Relaxed structures from a DFT study of these cases:
- an O vacancy near the interface of amorphous HfO2 on amorphous InGaZnO4
- an O vacancy with added 2 F near the interface of amorphous HfO2 on amorphous InGaZnO4

They can include metastable forms and reference structures, such as a clean host or a free molecule. Learned potentials proposed many of the starting structures, and made any amorphous part.

A periodic cell (F2Ga20Hf40In20O159Zn20, charge +2), relaxed in r2SCAN:
261
Lattice="11 0 0 0 11 0 0 0 26.3517" pbc="T T T"
O 7.867 1.004 0.06
O 6.06 8.388 0.079
In 1.718 9.315 0.215
O 5.185 0.093 0.45
O 4.392 5.71 0.42
Ga 0.864 4.366 0.713
O 3.428 8.258 0.66
In 9.507 2.185 0.877
O 10.352 5.595 0.861
Zn 5.201 2.042 0.974
O 0.205 7.961 1.118
O 7.599 9.769 1.537
Zn 6.978 7.506 1.574
O 7.167 5.42 1.687
In 4.822 9.564 1.789
In 9.701 9.576 1.834
O 0.748 10.296 1.83
In 1.865 1.056 1.878
Zn 7.236 0.598 1.996
O 0.774 2.878 1.992
O 1.839 5.408 1.971
O 3.651 2.159 2.176
Ga 8.99 5.51 2.217
In 3.64 6.598 2.206
O 6.657 2.423 2.282
O 8.77 7.46 2.275
Ga 0.655 6.8 2.492
O 9.224 0.84 2.611
O 9.218 3.659 2.635
O 5.359 7.755 2.757
O 3.207 10.463 2.81
Zn 2.914 3.776 2.866
Zn 6.193 4.186 2.913
O 1.98 7.854 3.162
O 5.859 10.898 3.327
O 4.497 4.86 3.432
O 10.441 5.942 3.623
Ga 1.637 9.646 3.574
Zn 4.221 0.947 3.689
Zn 8.159 2.423 3.839
In 0.079 3.849 3.797
O 10.299 9.283 3.902
O 1.187 0.616 4.049
O 7.659 5.97 4.507
In 9.104 7.603 4.513
In 10.162 0.344 4.579
O 1.974 3.998 4.564
In 5.783 7.154 4.719
Ga 6.822 10.372 4.782
O 3.675 6.801 4.908
O 6.729 3.25 4.957
O 7.258 8.643 4.957
O 8.142 0.67 5.192
O 10.164 2.596 5.167
O 3.702 1.747 5.356
O 2.147 9.509 5.446
In 3.636 4.78 5.529
Ga 7.241 4.771 5.848
In 1.968 0.673 6.028
Zn 5.402 2.134 6.04
Ga 2.957 7.98 6.074
O 5.913 0.07 6.237
O 5.619 5.566 6.274
O 9.879 7.503 6.473
O 10.961 10.717 6.47
O 4.686 8.434 6.734
Zn 0.381 8.787 6.794
Ga 10.59 3.003 6.921
Ga 7.724 0.936 7.057
O 0.06 4.72 7.334
O 8.313 4.806 7.341
O 1.753 7.353 7.289
Ga 4.91 10.088 7.423
O 3.272 4.415 7.548
Ga 9.725 6.02 7.5
O 0.98 1.889 7.575
O 6.44 2.196 7.669
Zn 5.554 6.912 7.687
F 3.249 10.906 7.661
O 9.171 2.116 7.766
Zn 1.727 5.544 8.031
O 8.456 10.528 7.975
In 10.386 0.322 8.451
O 7.184 7.218 8.639
O 0.557 9.493 8.825
In 7.757 3.404 8.908
O 5.763 10.418 8.954
Zn 1.979 2.203 9.147
Ga 4.213 4.449 9.217
O 4.504 6.357 9.182
In 7.508 9.161 9.183
O 10.175 6.513 9.266
Zn 5.42 1.309 9.427
O 3.894 2.589 9.531
Ga 10.722 8.191 9.853
O 6.087 4.449 9.96
O 2.352 5.366 10.052
O 3.7 8.829 10.089
Ga 2.053 9.626 10.125
O 1.957 0.412 10.296
O 7.041 1.935 10.291
O 9.945 0.916 10.398
In 6.349 6.578 10.54
Ga 3.228 7.012 10.458
O 9.203 8.974 10.472
O 8.91 3.915 10.628
Ga 9.59 5.617 10.791
O 1.336 2.73 10.925
O 1.291 7.96 10.85
O 6.512 8.725 11.028
O 4.906 0.527 11.236
Ga 4.954 9.684 11.275
In 8.17 0.624 11.375
Zn 0.451 0.576 11.578
In 3.301 1.797 11.572
Ga 1.716 4.385 11.602
O 8.196 6.441 11.637
Zn 6.764 3.383 11.683
O 4.55 6.722 11.806
O 10.996 5.143 11.871
O 3.528 3.923 12.062
F 2.381 9.668 12.246
In 9.832 3.193 12.457
In 8.797 8.534 12.518
O 10.826 9.835 12.546
O 7.908 2.17 12.887
Ga 4.46 5.246 12.861
Ga 1.068 8.405 12.932
O 7.873 10.49 13.033
O 6.203 4.566 13.125
O 4.765 9.628 13.131
O 10.811 1.55 13.205
O 10.478 7.406 13.309
O 2.735 1.099 13.425
O 2.072 6.768 13.382
O 1.256 3.921 13.577
Zn 7.825 5.789 13.665
O 7.512 7.667 13.888
O 9.44 4.59 13.976
Zn 5.939 8.53 13.993
Hf 0.297 5.723 14.098
Zn 10.264 10.762 14.063
Zn 3.308 10.352 14.161
Hf 1.441 2.154 14.495
Hf 7.352 0.974 14.617
O 4.294 5.567 14.689
O 1.864 8.894 14.748
O 5.615 2.268 15.071
Hf 3.046 7.2 15.238
Hf 5.685 4.257 15.373
O 8.883 10.892 15.403
O 0.604 0.321 15.531
O 4.845 8.234 15.541
O 7.373 5.198 15.63
O 8.399 2.377 15.703
O 1.706 5.746 15.782
O 6.045 10.83 15.764
O 2.855 2.658 15.899
O 0.057 2.806 15.936
O 10.253 6.006 15.884
O 3.258 10.791 16.091
Hf 9.214 4.282 16.156
Hf 4.485 1.279 16.538
Hf 9.925 1.183 16.576
Hf 1.318 9.749 16.694
O 7.554 7.866 16.92
O 2.436 7.883 17.137
O 10.819 8.268 17.111
Hf 6.039 9.191 17.069
O 5.407 4.336 17.318
Hf 0.627 6.427 17.413
Hf 1.746 3.335 17.53
O 10.892 4.351 17.668
O 10.316 10.598 17.811
O 8.324 4.623 17.941
O 5.848 1.518 18.035
O 5.146 7.515 18.021
Hf 6.808 6.107 18.1
Hf 9.043 8.703 18.123
O 9.275 1.955 18.328
O 3.452 2.288 18.303
O 7.56 10.112 18.328
O 2.139 10.269 18.394
O 2.119 5.154 18.545
O 4.921 10.056 18.591
O 0.971 1.949 18.686
Hf 3.497 8.537 19.009
Hf 5.227 3.265 19.141
O 8.14 7.171 19.234
Hf 9.811 3.747 19.286
O 10.592 6.188 19.304
Hf 6.28 0.297 19.733
Hf 9.814 0.412 19.673
Hf 2.567 0.836 19.709
O 5.846 5.32 19.682
O 1.657 7.785 19.703
O 9.984 9.08 19.933
O 6.829 2.52 20.184
O 4.557 1.286 20.404
Hf 1.378 5.778 20.354
O 8.628 4.754 20.519
O 2.97 9.931 20.642
O 8.133 0.082 20.735
O 0.573 0.199 20.674
O 0.399 4.059 20.709
O 4.262 7.624 20.659
O 9.707 2.189 20.789
O 4.162 3.853 20.77
Hf 9.261 6.639 20.921
Hf 0.806 9.127 21.059
O 2.275 2.043 21.379
O 5.993 9.958 21.464
Hf 4.672 5.736 21.557
Hf 7.534 3.557 21.753
O 0.149 7.046 21.751
Hf 0.392 2.281 21.891
O 7.933 7.823 21.854
O 2.545 5.943 21.968
Hf 4.121 2.353 22.307
O 6.506 5.221 22.269
Hf 4.184 9.239 22.259
Hf 7.916 9.779 22.338
O 10.085 9.585 22.548
O 2.085 8.682 22.622
O 4.004 0.238 22.838
O 6.159 2.429 22.884
O 8.942 5.612 22.853
O 5.088 7.389 23.095
O 4.147 4.301 23.185
O 8.701 2.905 23.282
Hf 1.52 6.952 23.44
O 0.604 0.839 23.46
O 0.404 3.431 23.535
Hf 7.248 6.73 23.549
O 8.5 0.128 23.976
O 7.269 8.771 24.076
O 3.265 2.152 24.3
Hf 9.678 4.424 24.373
Hf 10.388 10.437 24.364
O 3.962 9.272 24.512
O 6.106 0.306 24.552
Hf 7.292 1.992 24.571
O 0.077 6.031 24.599
O 2.942 6.323 24.698
Hf 4.107 0.254 24.857
O 5.878 5.822 24.87
O 0.586 8.64 24.88
Hf 1.192 2.075 25.011
Hf 3.983 4.333 25.144
O 8.471 6.341 25.25
Hf 4.562 7.409 25.296
O 5.567 3.067 25.713
O 8.234 3.576 25.657
Hf 7.25 10.007 25.744
O 10.771 0.819 25.923
O 10.742 3.347 25.929
Hf 10.138 7.279 25.867
O 9.279 9.263 25.909
O 2.252 3.701 26.015
O 2.366 0.394 26.098
Zn 6.822 4.811 26.245

A periodic cell (F2Ga20Hf40In20O159Zn20, charge +2), relaxed in r2SCAN:
261
Lattice="11 0 0 0 11 0 0 0 26.3517" pbc="T T T"
O 7.867 1.047 0.097
O 6.075 8.411 0.122
In 1.739 9.316 0.247
O 5.216 0.112 0.432
O 4.418 5.719 0.422
Ga 0.884 4.397 0.71
O 3.455 8.262 0.667
O 10.348 5.59 0.841
Zn 5.23 2.07 0.94
In 9.543 2.211 0.89
O 0.223 7.96 1.149
Zn 6.967 7.485 1.609
O 7.624 9.818 1.558
O 7.171 5.413 1.709
In 1.869 1.098 1.827
In 4.876 9.572 1.781
In 9.724 9.572 1.863
O 0.775 10.312 1.859
Zn 7.272 0.635 2.033
O 0.755 2.903 1.978
O 1.848 5.448 1.982
O 3.636 2.243 2.074
Ga 9.01 5.528 2.203
In 3.675 6.6 2.22
O 6.604 2.416 2.332
O 8.767 7.465 2.26
O 9.214 3.685 2.647
Ga 0.701 6.852 2.555
O 9.24 0.89 2.651
O 3.271 10.57 2.706
O 5.364 7.773 2.796
Zn 2.939 3.792 2.924
Zn 6.239 4.202 3.003
O 2.031 7.92 3.186
O 5.901 10.907 3.342
O 4.516 4.887 3.462
Zn 4.329 1.067 3.565
O 10.447 5.976 3.624
Ga 1.8 9.734 3.567
In 0.077 3.874 3.788
Zn 8.226 2.433 3.908
O 10.232 9.284 3.926
O 1.22 0.655 4.045
O 7.619 5.99 4.542
In 9.077 7.599 4.531
In 10.208 0.322 4.609
O 1.949 4.076 4.579
In 5.752 7.202 4.797
Ga 6.825 10.38 4.83
O 6.779 3.271 4.977
O 3.66 6.82 4.97
O 7.262 8.654 4.959
O 3.758 1.979 5.15
O 8.179 0.655 5.231
O 10.19 2.624 5.182
O 2.471 9.687 5.359
In 3.637 4.791 5.565
Ga 7.232 4.795 5.896
In 2.097 0.768 5.984
Zn 5.381 2.112 6.077
Ga 2.986 8.076 6.111
O 5.939 0.051 6.306
O 5.607 5.566 6.349
O 9.812 7.493 6.511
O 0.057 10.665 6.473
O 4.779 8.454 6.72
Ga 10.629 3.041 6.936
Zn 0.292 8.74 6.893
Ga 7.714 0.933 7.072
O 1.706 7.361 7.204
O 8.307 4.834 7.395
F 3.742 0.831 7.498
O 1.029 1.905 7.542
O 0.04 4.744 7.475
Ga 4.755 10.152 7.471
O 3.257 4.454 7.603
Ga 9.706 6.057 7.598
O 9.203 2.116 7.742
O 6.456 2.217 7.68
Zn 5.512 6.943 7.749
F 2.866 9.712 7.944
Zn 1.731 5.602 8.078
O 8.429 10.556 8.062
In 10.403 0.349 8.404
O 7.164 7.236 8.7
In 7.811 3.388 8.917
O 0.398 9.449 8.861
Zn 2.1 2.135 9.103
O 5.633 10.359 9.055
Ga 4.254 4.446 9.229
In 7.463 9.177 9.235
O 4.516 6.338 9.3
Zn 5.49 1.343 9.42
O 10.136 6.639 9.364
O 3.958 2.63 9.585
Ga 2.112 9.601 9.729
O 6.122 4.401 10.004
O 2.301 5.432 10.146
Ga 10.662 8.297 10.097
O 3.675 8.752 10.201
O 2.157 0.333 10.257
O 7.179 1.852 10.251
O 10.1 0.931 10.369
O 8.95 3.912 10.625
In 6.346 6.53 10.563
Ga 3.224 7.002 10.624
O 9.122 9.097 10.657
Ga 9.576 5.625 10.81
O 1.408 2.671 10.904
O 1.325 8.114 10.957
O 6.468 8.722 11.121
Ga 4.933 9.809 11.121
O 5.066 0.638 11.32
In 8.349 0.563 11.348
Zn 0.642 0.687 11.542
In 3.388 1.799 11.58
Ga 1.678 4.344 11.623
Zn 6.748 3.268 11.678
O 8.156 6.402 11.666
O 10.965 5.149 11.902
O 4.603 6.694 11.96
O 3.498 3.894 12.093
In 9.772 3.203 12.494
In 8.502 8.434 12.598
O 0.265 10.01 12.563
O 7.903 2.114 12.872
Ga 4.476 5.139 12.915
O 4.29 9.478 12.854
Ga 1.01 8.382 12.954
O 8.045 10.487 13.057
O 10.778 1.581 13.202
O 6.196 4.453 13.162
O 2.639 1.009 13.34
O 10.367 7.486 13.29
O 1.985 6.751 13.371
Zn 5.483 8.186 13.47
O 1.215 3.934 13.578
Zn 7.724 5.752 13.722
O 7.173 7.582 13.899
O 9.375 4.604 13.996
Zn 10.269 10.741 13.971
Hf 0.212 5.729 14.092
Zn 3.255 10.332 14.187
Hf 1.433 2.141 14.468
Hf 7.413 0.96 14.633
O 4.235 5.491 14.722
O 1.827 8.876 14.727
O 5.65 2.249 15.085
Hf 2.963 7.143 15.229
O 4.711 8.185 15.307
Hf 5.66 4.225 15.421
O 8.969 10.887 15.406
O 0.673 0.33 15.528
O 8.436 2.367 15.707
O 7.331 5.202 15.695
O 6.082 10.827 15.735
O 1.629 5.684 15.778
O 2.883 2.619 15.851
O 0.096 2.809 15.924
O 10.192 6.029 15.884
O 3.35 10.715 16.087
Hf 9.191 4.277 16.195
Hf 4.515 1.258 16.53
Hf 10.004 1.172 16.579
Hf 1.298 9.746 16.722
Hf 5.833 9.04 16.763
O 7.513 8.066 16.939
O 2.393 7.861 17.111
O 10.794 8.272 17.133
O 5.373 4.277 17.352
Hf 0.594 6.423 17.421
Hf 1.766 3.358 17.48
O 10.886 4.357 17.635
O 10.476 10.62 17.841
O 5.071 7.411 17.893
O 5.842 1.463 18.047
O 8.313 4.641 17.968
Hf 6.766 6.115 18.141
Hf 9.043 8.776 18.149
O 9.338 2.016 18.301
O 3.466 2.275 18.268
O 2.245 10.268 18.362
O 2.114 5.16 18.529
O 5.115 9.916 18.527
O 7.967 10.429 18.584
O 1.022 1.994 18.665
Hf 3.535 8.51 19.002
Hf 5.214 3.221 19.153
O 8.117 7.197 19.197
Hf 9.838 3.82 19.306
O 10.597 6.13 19.311
Hf 9.659 0.464 19.646
Hf 2.548 0.851 19.686
O 5.848 5.307 19.698
O 1.67 7.785 19.683
Hf 6.315 0.252 19.762
O 9.98 8.903 19.994
O 6.841 2.505 20.161
O 4.555 1.276 20.378
Hf 1.401 5.778 20.359
O 8.64 4.81 20.548
O 0.495 0.184 20.616
O 4.275 7.613 20.649
O 2.988 9.933 20.619
O 0.443 4.044 20.713
O 9.665 2.249 20.778
O 4.151 3.842 20.772
O 8.113 0.19 20.946
Hf 9.276 6.73 20.903
Hf 0.801 9.133 21.038
O 2.267 2.002 21.39
O 5.986 9.933 21.451
Hf 4.692 5.728 21.569
Hf 7.561 3.534 21.721
O 0.18 7.035 21.748
Hf 0.375 2.261 21.871
O 7.904 7.846 21.86
O 2.565 5.948 21.976
Hf 4.185 9.227 22.241
Hf 4.124 2.345 22.302
O 6.529 5.2 22.285
Hf 7.915 9.795 22.408
O 2.08 8.7 22.613
O 10.065 9.565 22.594
O 4.025 0.236 22.828
O 6.168 2.429 22.87
O 8.981 5.672 22.863
O 5.098 7.379 23.084
O 4.162 4.301 23.184
O 8.704 2.926 23.285
Hf 1.535 6.965 23.44
O 0.597 0.835 23.456
O 0.406 3.423 23.511
Hf 7.268 6.73 23.541
O 8.517 0.124 24.054
O 7.254 8.767 24.124
O 3.276 2.15 24.294
Hf 9.693 4.446 24.37
Hf 10.416 10.432 24.392
O 6.125 0.321 24.547
O 3.983 9.273 24.501
Hf 7.292 2.025 24.573
O 0.102 6.044 24.608
O 2.969 6.34 24.7
Hf 4.119 0.252 24.849
O 5.893 5.84 24.876
O 0.609 8.647 24.907
Hf 1.199 2.095 24.989
Hf 3.995 4.354 25.142
O 8.484 6.348 25.257
Hf 4.587 7.429 25.299
O 5.595 3.09 25.684
O 8.249 3.6 25.658
Hf 7.274 10.036 25.767
O 10.795 0.841 25.942
O 10.762 3.367 25.914
Hf 10.153 7.28 25.887
O 9.299 9.268 25.946
O 2.259 3.726 25.996
O 2.375 0.387 26.075
Zn 6.841 4.838 26.255

A periodic cell (F2Ga20Hf40In20O159Zn20), relaxed in r2SCAN:
261
Lattice="11 0 0 0 11 0 0 0 26.3517" pbc="T T T"
O 7.869 1.032 0.043
O 6.04 8.396 0.095
In 1.718 9.309 0.223
O 5.178 0.083 0.448
O 4.37 5.697 0.429
Ga 0.857 4.354 0.709
O 3.421 8.252 0.668
In 9.513 2.168 0.871
O 10.355 5.59 0.872
Zn 5.213 2.021 0.975
O 0.208 7.95 1.122
O 7.618 9.765 1.524
Zn 6.97 7.492 1.572
O 7.166 5.421 1.679
In 4.831 9.558 1.794
In 9.687 9.555 1.843
O 0.729 10.29 1.829
In 1.859 1.046 1.865
Zn 7.251 0.592 2.029
O 0.756 2.86 1.978
O 1.827 5.387 1.982
O 3.64 2.152 2.169
Ga 8.98 5.509 2.221
In 3.626 6.593 2.194
O 6.618 2.42 2.31
O 8.771 7.449 2.299
Ga 0.643 6.784 2.495
O 9.238 0.863 2.628
O 9.211 3.661 2.628
O 5.347 7.739 2.762
O 3.188 10.455 2.79
Zn 2.916 3.769 2.866
Zn 6.167 4.192 2.873
O 1.967 7.841 3.17
O 4.487 4.865 3.441
O 5.826 10.857 3.35
O 10.444 5.927 3.64
Ga 1.624 9.64 3.568
Zn 4.215 0.936 3.68
Zn 8.128 2.425 3.807
In 0.072 3.836 3.784
O 10.303 9.282 3.915
O 1.184 0.619 4.044
O 7.657 5.958 4.514
In 9.099 7.596 4.511
In 10.157 0.353 4.575
O 1.967 3.976 4.563
In 5.777 7.133 4.712
Ga 6.811 10.355 4.788
O 3.666 6.797 4.921
O 6.738 3.232 4.977
O 7.249 8.626 4.975
O 8.139 0.649 5.195
O 10.165 2.599 5.17
O 3.704 1.744 5.353
O 2.149 9.516 5.436
In 3.625 4.774 5.524
Ga 7.238 4.757 5.849
In 1.965 0.68 6.019
Zn 5.409 2.125 6.033
Ga 2.948 7.987 6.073
O 5.91 0.068 6.243
O 5.617 5.556 6.277
O 9.869 7.505 6.474
O 10.964 10.725 6.471
O 4.675 8.434 6.738
Zn 0.364 8.794 6.799
Ga 10.591 3.014 6.917
Ga 7.725 0.934 7.054
O 0.054 4.73 7.343
O 8.312 4.804 7.343
O 1.738 7.368 7.286
Ga 4.902 10.089 7.423
O 3.257 4.441 7.541
Ga 9.712 6.027 7.505
O 0.982 1.902 7.563
O 6.453 2.199 7.662
Zn 5.562 6.918 7.676
F 3.24 10.907 7.652
O 9.18 2.116 7.765
Zn 1.717 5.566 8.039
O 8.46 10.531 7.979
In 10.389 0.333 8.455
O 7.191 7.223 8.627
O 0.524 9.487 8.826
In 7.762 3.397 8.91
O 5.759 10.41 8.947
Zn 1.976 2.231 9.133
Ga 4.222 4.458 9.2
O 4.506 6.363 9.17
In 7.494 9.169 9.184
O 10.165 6.521 9.268
Zn 5.419 1.321 9.418
O 3.883 2.618 9.501
O 6.095 4.454 9.943
Ga 10.687 8.201 9.872
O 2.338 5.399 10.051
O 3.662 8.832 10.082
Ga 2.02 9.632 10.133
O 1.914 0.426 10.252
O 7.05 1.942 10.298
O 9.931 0.911 10.405
In 6.357 6.579 10.531
Ga 3.243 7.019 10.459
O 9.17 8.98 10.491
O 8.933 3.907 10.616
Ga 9.588 5.614 10.791
O 1.332 2.75 10.913
O 1.25 7.976 10.87
O 6.479 8.729 11.013
O 4.878 0.555 11.197
Ga 4.929 9.724 11.259
In 8.157 0.618 11.387
In 3.293 1.798 11.549
Zn 0.44 0.565 11.575
Ga 1.721 4.401 11.598
O 8.192 6.433 11.627
Zn 6.774 3.373 11.688
O 4.564 6.694 11.791
O 10.995 5.145 11.871
O 3.534 3.924 12.035
F 2.266 9.76 12.22
In 9.851 3.189 12.454
In 8.784 8.545 12.553
O 10.755 9.825 12.556
O 7.944 2.173 12.892
Ga 4.469 5.229 12.857
Ga 1.046 8.409 12.929
O 7.806 10.503 13.048
O 6.21 4.555 13.121
O 4.633 9.495 13.05
O 10.857 1.555 13.2
O 10.474 7.396 13.313
O 2.785 1.113 13.43
O 2.064 6.772 13.366
O 1.282 3.936 13.564
Zn 7.832 5.806 13.662
Zn 5.918 8.466 13.824
O 7.54 7.675 13.93
O 9.452 4.588 13.975
Hf 0.292 5.722 14.1
Zn 10.344 10.773 14.095
Zn 3.343 10.343 14.153
Hf 1.492 2.173 14.485
Hf 7.395 0.967 14.634
O 4.279 5.55 14.679
O 1.832 8.899 14.744
O 5.661 2.279 15.077
Hf 3.03 7.206 15.217
Hf 5.684 4.266 15.384
O 8.948 10.907 15.408
O 0.676 0.34 15.526
O 4.796 8.213 15.464
O 7.374 5.202 15.616
O 8.453 2.384 15.706
O 1.7 5.736 15.784
O 6.087 10.844 15.778
O 2.906 2.677 15.886
O 0.117 2.818 15.93
O 10.249 6.023 15.885
O 3.33 10.771 16.083
Hf 9.204 4.299 16.164
Hf 4.526 1.286 16.534
Hf 9.996 1.199 16.586
Hf 1.328 9.753 16.719
Hf 5.891 9.087 16.912
O 7.527 8.006 16.956
O 2.432 7.886 17.129
O 10.82 8.277 17.131
O 5.414 4.324 17.331
Hf 0.627 6.435 17.416
Hf 1.771 3.363 17.508
O 10.899 4.361 17.654
O 10.451 10.621 17.814
O 8.319 4.646 17.94
O 5.852 1.499 18.049
O 5.123 7.457 18.019
Hf 9.054 8.755 18.142
Hf 6.758 6.129 18.169
O 9.308 1.986 18.308
O 3.471 2.298 18.291
O 2.233 10.277 18.377
O 2.124 5.17 18.547
O 7.89 10.361 18.532
O 5.056 9.978 18.591
O 1.016 1.978 18.658
Hf 3.53 8.518 19.033
Hf 5.223 3.246 19.15
O 8.131 7.199 19.229
Hf 9.818 3.787 19.286
O 10.59 6.167 19.307
Hf 9.678 0.413 19.648
Hf 2.56 0.852 19.694
O 5.841 5.307 19.714
O 1.659 7.792 19.697
Hf 6.303 0.281 19.767
O 9.982 9.014 19.968
O 6.837 2.52 20.174
O 4.556 1.285 20.395
Hf 1.376 5.783 20.362
O 8.624 4.78 20.523
O 0.512 0.197 20.626
O 2.973 9.94 20.641
O 0.413 4.049 20.706
O 4.246 7.614 20.69
O 9.684 2.211 20.758
O 4.155 3.842 20.783
O 8.108 0.167 20.91
Hf 9.26 6.675 20.917
Hf 0.795 9.145 21.053
O 2.264 2.019 21.385
O 5.984 9.932 21.467
Hf 4.666 5.725 21.587
Hf 7.54 3.552 21.745
O 0.153 7.035 21.751
Hf 0.371 2.251 21.865
O 7.917 7.822 21.866
O 2.537 5.931 21.98
Hf 4.119 2.343 22.315
O 6.506 5.207 22.285
Hf 4.176 9.225 22.264
Hf 7.896 9.774 22.386
O 2.074 8.687 22.618
O 10.082 9.556 22.566
O 4.01 0.231 22.84
O 6.156 2.425 22.873
O 8.947 5.615 22.855
O 5.088 7.385 23.104
O 4.145 4.294 23.203
O 8.708 2.888 23.265
O 0.598 0.821 23.445
Hf 1.52 6.955 23.445
O 0.399 3.407 23.515
Hf 7.244 6.718 23.561
O 8.509 0.111 24.002
O 7.258 8.756 24.112
O 3.256 2.134 24.299
Hf 9.68 4.417 24.353
Hf 10.393 10.419 24.369
O 6.112 0.296 24.548
O 3.954 9.264 24.514
Hf 7.3 1.981 24.568
O 0.085 6.017 24.599
O 2.941 6.328 24.697
Hf 4.113 0.242 24.859
O 5.888 5.828 24.884
O 0.598 8.624 24.884
Hf 1.19 2.069 24.991
Hf 3.987 4.337 25.168
O 8.481 6.339 25.254
Hf 4.57 7.403 25.306
O 8.233 3.585 25.626
O 5.562 3.057 25.713
Hf 7.258 10.014 25.775
O 10.783 0.813 25.917
O 10.738 3.342 25.917
Hf 10.145 7.268 25.866
O 9.293 9.248 25.904
O 2.246 3.692 26.011
O 2.365 0.38 26.096
Zn 6.833 4.804 26.238
